Relaxed surfaces of CeLaN3 (Cmcm)

Miller indices refer to the conventional cell with roughly a = 5.1 Å, b = 6.1 Å, c = 10.2 Å. A slab's termination, or an adsorbate's site, needn't be the most stable one. Unless it was free, the lattice is the bulk crystal's, which may come from another functional.

A (100) slab (10 Ce, 10 La and 30 N atoms), relaxed in r2SCAN:
50
Lattice="5.9673 0 0 0 10.0451 0 0 0 25.7961" pbc="T T F"
N 2.308 0.036 7.803
La 3.213 2.511 7.805
N 2.308 4.986 7.803
N 3.659 5.059 7.803
La 2.754 7.534 7.805
N 3.659 10.009 7.803
Ce 0 0 7.967
N 5.691 2.511 8.027
Ce 0 5.023 7.967
N 0.276 7.534 8.027
N 2.896 2.511 10.227
N 3.071 7.534 10.227
Ce 2.984 0 10.303
Ce 2.984 5.023 10.303
N 5.29 0.03 10.375
La 0.182 2.511 10.385
N 5.29 4.993 10.375
N 0.678 5.053 10.375
La 5.786 7.534 10.385
N 0.678 10.015 10.375
Ce 0 0 12.898
N 2.316 0.064 12.898
La 3.218 2.511 12.898
N 5.703 2.511 12.898
Ce 0 5.023 12.898
N 2.316 4.959 12.898
N 3.651 5.086 12.898
N 0.264 7.534 12.898
La 2.749 7.534 12.898
N 3.651 9.981 12.898
N 5.29 0.03 15.421
La 0.182 2.511 15.411
N 5.29 4.993 15.421
N 0.678 5.053 15.421
La 5.786 7.534 15.411
N 0.678 10.015 15.421
Ce 2.984 0 15.493
Ce 2.984 5.023 15.493
N 2.896 2.511 15.569
N 3.071 7.534 15.569
Ce 0 0 17.83
N 5.691 2.511 17.77
Ce 0 5.023 17.83
N 0.276 7.534 17.77
N 2.308 0.036 17.993
La 3.213 2.511 17.991
N 2.308 4.986 17.993
N 3.659 5.059 17.993
La 2.754 7.534 17.991
N 3.659 10.009 17.993

A (001) slab (4 Ce, 4 La and 12 N atoms), relaxed in r2SCAN with the first 10 atoms held:
20
Lattice="3.9178 0 0 -0.6268 3.8673 0 0 0 33.2684" pbc="T T F"
N 2.157 1.499 12.843
Ce 0 0 12.892
N 1.134 2.369 12.941
N 3.779 0.118 15.403
La 1.815 1.79 15.403
Ce 0 0 17.915
N 1.134 2.369 17.865
N 2.157 1.499 17.964
La 1.476 2.078 20.426
N -0.488 3.749 20.426
N 1.155 2.351 7.815
N 2.161 1.495 7.872
Ce -0.602 3.846 7.948
N -0.492 3.752 10.249
La 1.5 2.058 10.369
Ce 3.907 0.009 22.928
N 2.148 1.506 22.982
N 1.12 2.381 22.979
N 3.739 0.152 25.25
La 1.887 1.728 25.398

A (010) slab (8 Ce, 8 La and 24 N atoms), relaxed in r2SCAN with the first 20 atoms held:
40
Lattice="5.0781 0 0 0 10.0451 0 0 0 25.9339" pbc="T T F"
N 2.539 5.072 10.804
N 2.539 9.996 10.804
La 2.539 2.511 11.253
N 0 7.534 11.293
Ce 0 0 11.475
Ce 0 5.023 11.475
N 0 2.511 11.657
La 2.539 7.534 11.697
N 2.539 0.049 12.147
N 2.539 4.973 12.147
N 0 5.072 13.787
N 0 9.996 13.787
La 0 2.511 14.237
N 2.539 7.534 14.277
Ce 2.539 0 14.459
Ce 2.539 5.023 14.459
N 2.539 2.511 14.641
La 0 7.534 14.681
N 0 0.049 15.13
N 0 4.973 15.13
N 0 0.006 7.809
N 0 5.016 7.809
La 0 2.511 8.429
Ce 2.539 5.112 8.603
Ce 2.539 9.956 8.603
La 0 7.534 8.737
N 2.539 7.534 8.689
N 2.539 2.511 8.751
N 0 0.038 9.171
N 0 4.984 9.171
N 2.539 5.061 16.763
N 2.539 10.007 16.763
N 0 2.511 17.245
La 2.539 2.511 17.197
N 0 7.534 17.183
Ce 0 0.089 17.331
Ce 0 4.933 17.331
La 2.539 7.534 17.505
N 2.539 5.029 18.125
N 2.539 10.039 18.125

A (201) slab (20 Ce, 20 La and 60 N atoms), relaxed in r2SCAN:
100
Lattice="5.9673 0 0 0 20.7221 0 0 0 27.9481" pbc="T T F"
La 2.686 18.591 7.829
N 0.376 18.741 8.039
N 0.663 10.38 8.401
N 5.308 10.421 8.415
N 3.705 0.088 8.455
N 2.342 0.179 8.469
Ce 0.039 0.093 8.606
Ce 2.965 10.621 8.642
La 3.213 2.522 9.054
La 0.112 12.768 9.103
N 2.813 12.696 9.242
N 5.706 2.549 9.323
N 5.269 15.119 9.64
N 2.299 4.831 9.697
N 3.656 4.927 9.72
N 0.659 15.168 9.679
Ce 5.96 4.817 9.846
Ce 2.968 15.121 9.836
N 3.039 17.586 9.945
La 5.837 17.579 10.046
La 2.77 7.219 10.32
N 0.24 7.213 10.508
Ce 5.957 9.539 10.665
N 3.653 9.633 10.815
N 2.302 9.763 10.88
N 0.713 20.051 10.907
N 5.327 20.069 10.903
Ce 3.019 20.199 10.868
N 2.924 1.81 11.398
N 5.814 12.338 11.461
La 0.182 1.801 11.596
La 3.227 12.16 11.659
Ce 2.983 4.247 12.136
Ce 0.005 14.609 12.09
N 5.287 4.217 12.192
N 0.672 4.275 12.204
N 2.313 14.577 12.166
N 3.665 14.723 12.186
N 3.043 6.699 12.692
N 0.243 17.138 12.657
La 2.756 17.106 12.692
La 5.787 6.693 12.825
N 0.628 9.081 13.34
Ce 2.938 9.056 13.332
N 5.263 9.193 13.335
N 3.652 19.425 13.298
Ce 5.967 19.428 13.274
N 2.317 19.566 13.367
La 3.236 1.19 13.974
N 5.689 1.19 13.974
La 0.227 11.551 13.974
N 2.701 11.551 13.974
N 2.317 3.537 14.581
N 5.263 13.91 14.613
N 0.628 14.022 14.608
Ce 2.938 14.047 14.616
N 3.652 3.678 14.65
Ce 5.967 3.675 14.674
La 5.787 16.409 15.123
N 0.243 5.964 15.291
La 2.756 5.997 15.256
N 3.043 16.403 15.256
N 0.672 18.828 15.745
N 3.665 8.38 15.762
N 2.313 8.526 15.782
Ce 2.983 18.855 15.813
N 5.287 18.885 15.756
Ce 0.005 8.494 15.858
La 3.227 10.943 16.289
La 0.182 0.58 16.352
N 5.814 10.765 16.487
N 2.924 0.57 16.55
N 5.327 3.034 17.045
N 0.713 3.052 17.041
Ce 3.019 2.904 17.08
N 2.302 13.34 17.068
N 3.653 13.469 17.133
Ce 5.957 13.563 17.283
N 0.24 15.889 17.44
La 2.77 15.884 17.628
La 5.837 5.524 17.902
N 3.039 5.517 18.003
Ce 2.968 7.981 18.112
Ce 5.96 18.285 18.102
N 3.656 18.176 18.228
N 0.659 7.935 18.269
N 5.269 7.984 18.308
N 2.299 18.271 18.252
N 5.706 20.553 18.625
N 2.813 10.406 18.706
La 0.112 10.334 18.845
La 3.213 20.581 18.894
Ce 0.039 2.288 19.343
Ce 2.965 12.481 19.307
N 2.342 2.201 19.479
N 3.705 2.293 19.493
N 0.663 12.723 19.547
N 5.308 12.682 19.533
N 0.376 4.362 19.909
La 2.686 4.512 20.119
